Relaxed point defects in Hf4ZrN5 (I4/m)

Each is one defect in a periodic cell, named by the atoms that it adds and removes. Nearby atoms may have rearranged, and its site needn't be the most stable one. Unless it was free, the lattice is the bulk crystal's, which may come from another functional.

One Hf vacancy (Hf31N40Zr8), relaxed in r2SCAN:
79
Lattice="-7.1798 7.1798 0 7.1798 0 9.0657 14.3596 14.3596 18.1314" pbc="T T T"
Hf -5.031 7.974 2.206
N -1.386 4.318 2.262
N 0.734 4.994 4.524
N -2.186 6.455 4.534
Hf -2.866 8.623 4.537
Hf 1.443 2.864 4.601
N 4.333 1.395 6.804
Zr 3.609 3.581 6.801
Hf 0.752 5.054 6.811
N 2.873 5.799 6.802
N 0.01 7.192 6.798
N -1.386 11.498 6.804
Hf 2.149 7.974 6.859
Hf -0.668 9.346 6.852
N 6.367 2.15 9.066
N 3.629 3.572 9.066
Hf 5.82 4.276 9.066
Hf 2.892 5.687 9.066
N 5.003 6.449 9.066
Zr 0.046 7.246 9.066
N 2.221 7.831 9.066
Hf 4.254 8.676 9.066
N 0.705 12.249 9.066
Hf 7.93 4.967 11.278
Hf 5.031 6.452 11.315
N 7.179 7.172 11.327
N 4.319 8.587 11.33
Hf 6.437 9.35 11.322
Zr 3.548 10.767 11.292
N 5.783 11.509 11.33
N 2.86 12.962 11.332
Hf 2.141 15.074 11.321
N 8.585 2.863 11.427
Hf 8.623 10.044 13.531
Hf 10.041 5.737 13.604
Zr 7.19 7.194 13.589
N 9.377 7.909 13.611
N 6.452 9.375 13.607
N 3.598 10.774 13.581
N 10.778 10.774 13.616
Hf 5.76 11.501 13.598
N 7.914 12.174 13.608
N 4.994 13.635 13.597
Hf 4.313 15.803 13.595
N 8.585 10.042 15.77
Hf 12.211 6.452 15.882
N 11.499 8.587 15.867
Zr 10.728 10.767 15.905
Hf 7.93 12.146 15.919
N 10.04 12.962 15.865
N 7.179 14.352 15.87
Hf 9.321 15.074 15.876
Hf 6.437 16.529 15.875
N 5.783 18.688 15.867
Zr 14.354 7.244 18.131
N 13.605 9.397 18.131
N 10.865 10.808 18.131
Hf 12.981 11.513 18.131
Hf 10.013 12.848 18.131
N 12.184 13.64 18.131
N 9.352 15.052 18.131
Hf 11.438 15.791 18.131
Hf 8.62 17.225 18.131
N 7.935 19.393 18.131
Hf 13.692 16.526 20.345
N 15.757 10.045 20.367
Hf 15.112 12.234 20.386
Hf 12.21 13.634 20.382
N 14.37 14.371 20.399
N 11.513 15.755 20.393
Zr 10.788 17.941 20.396
N 10.053 20.159 20.395
Hf 17.221 12.917 22.659
Zr 14.37 14.374 22.674
N 16.557 15.089 22.651
N 13.631 16.555 22.656
Hf 12.94 18.681 22.665
Hf 19.39 13.634 24.947
N 15.757 17.225 24.961
